Relaxed crystal structures

HgO2 (C2/m), relaxed in rev-vdW-DF2:
{"group": "C2/m", "cell": {"a": 6.023, "b": 4.197, "c": 4.752, "beta": 127.99}, "sites": [["Hg", "2a", 0, 0, 0], ["O", "4i", 0.4421, 0, 0.3103]]}

HgO (I4/mmm), relaxed in rev-vdW-DF2:
{"group": "I4/mmm", "cell": {"a": 3.471, "c": 4.835}, "sites": [["Hg", "2a", 0, 0, 0], ["O", "2b", 0, 0, 0.5]]}

HgO (Cmcm), relaxed in rev-vdW-DF2:
{"group": "Cmcm", "cell": {"a": 3.655, "b": 6.095, "c": 6.41}, "sites": [["Hg", "4a", 0, 0, 0], ["O", "4c", 0, 0.2049, 0.25]]}

HgO (P3121), relaxed in rev-vdW-DF2:
{"group": "P3_121", "cell": {"a": 3.651, "c": 8.83}, "sites": [["Hg", "3a", 0.7654, 0, "1/3"], ["O", "3b", 0.4507, 0, "5/6"]]}

HgO (P63mc), relaxed in rev-vdW-DF2:
{"group": "P6_3mc", "cell": {"a": 3.813, "c": 5.654}, "sites": [["Hg", "2b", "1/3", "2/3", 0], ["O", "2b", "1/3", "2/3", 0.4245]]}

HgO (C2/c), relaxed in rev-vdW-DF2:
{"group": "C2/c", "cell": {"a": 6.444, "b": 3.604, "c": 6.667, "beta": 118.58}, "sites": [["Hg", "4a", 0, 0, 0], ["O", "4e", 0, 0.3296, 0.25]]}

Hg2O (P21/m), relaxed in rev-vdW-DF2:
{"group": "P2_1/m", "cell": {"a": 3.578, "b": 6.497, "c": 5.929, "beta": 91.61}, "sites": [["Hg", "2a", 0, 0, 0], ["Hg", "2e", 0.684, 0.25, 0.5098], ["O", "2e", 0.3356, 0.25, 0.0297]]}

Hg3O (C2/c), relaxed in rev-vdW-DF2:
{"group": "C2/c", "cell": {"a": 17.59, "b": 3.552, "c": 6.508, "beta": 103.38}, "sites": [["Hg", "4a", 0, 0, 0], ["Hg", "8f", 0.1727, 0.6864, 0.298], ["O", "4e", 0, 0.3399, 0.25]]}

Hg3O2 (P-1), relaxed in rev-vdW-DF2:
{"group": "P-1", "cell": {"a": 3.648, "b": 3.585, "c": 8.191, "alpha": 86.53, "beta": 94.1, "gamma": 61.26}, "sites": [["Hg", "1a", 0, 0, 0], ["Hg", "2i", 0.5803, 0.1443, 0.3648], ["O", "2i", 0.8175, 0.3953, 0.1826]]}

Hg2O (C2/c), relaxed in rev-vdW-DF2:
{"group": "C2/c", "cell": {"a": 6.34, "b": 3.564, "c": 11.622, "beta": 115.67}, "sites": [["Hg", "8f", 0.024, 0.1601, 0.1059], ["O", "4e", 0, 0.5011, 0.25]]}

Hg2O (P-1), relaxed in rev-vdW-DF2:
{"group": "P-1", "cell": {"a": 3.637, "b": 3.587, "c": 10.458, "alpha": 86.77, "beta": 82.07, "gamma": 60.98}, "sites": [["Hg", "1a", 0, 0, 0], ["Hg", "1b", 0, 0, 0.5], ["Hg", "2i", 0.3299, 0.2297, 0.285], ["O", "2i", 0.7151, 0.4299, 0.149]]}

Hg2O (P-1), relaxed in rVV10:
{"group": "P-1", "cell": {"a": 3.682, "b": 3.617, "c": 10.558, "alpha": 86.32, "beta": 82.2, "gamma": 60.71}, "sites": [["Hg", "1a", 0, 0, 0], ["Hg", "1b", 0, 0, 0.5], ["Hg", "2i", 0.3216, 0.2377, 0.2826], ["O", "2i", 0.7101, 0.4423, 0.1469]]}

Hg5O2 (P-1), relaxed in rev-vdW-DF2:
{"group": "P-1", "cell": {"a": 3.63, "b": 3.576, "c": 12.663, "alpha": 93.83, "beta": 91.06, "gamma": 60.87}, "sites": [["Hg", "1a", 0, 0, 0], ["Hg", "2i", 0.4188, 0.2814, 0.2346], ["Hg", "2i", 0.1389, 0.0871, 0.4095], ["O", "2i", 0.7774, 0.449, 0.1241]]}

Hg5O2 (P-1), relaxed in rVV10:
{"group": "P-1", "cell": {"a": 3.668, "b": 3.606, "c": 12.963, "alpha": 96.87, "beta": 92.23, "gamma": 60.31}, "sites": [["Hg", "2i", 0.8741, 0.2596, 0.0882], ["Hg", "2i", 0.255, 0.6373, 0.321], ["Hg", "1g", 0, 0.5, 0.5], ["O", "2i", 0.592, 0.7922, 0.2092]]}

Hg5O3 (C2), relaxed in rev-vdW-DF2:
{"group": "C2", "cell": {"a": 6.302, "b": 3.614, "c": 13.434, "beta": 96.74}, "sites": [["Hg", "2a", 0, 0, 0], ["Hg", "4c", 0.1848, 0.3975, 0.2225], ["Hg", "4c", 0.113, 0.731, 0.3875], ["O", "4c", 0.2515, 0.0047, 0.1111], ["O", "2b", 0, 0.0692, 0.5]]}
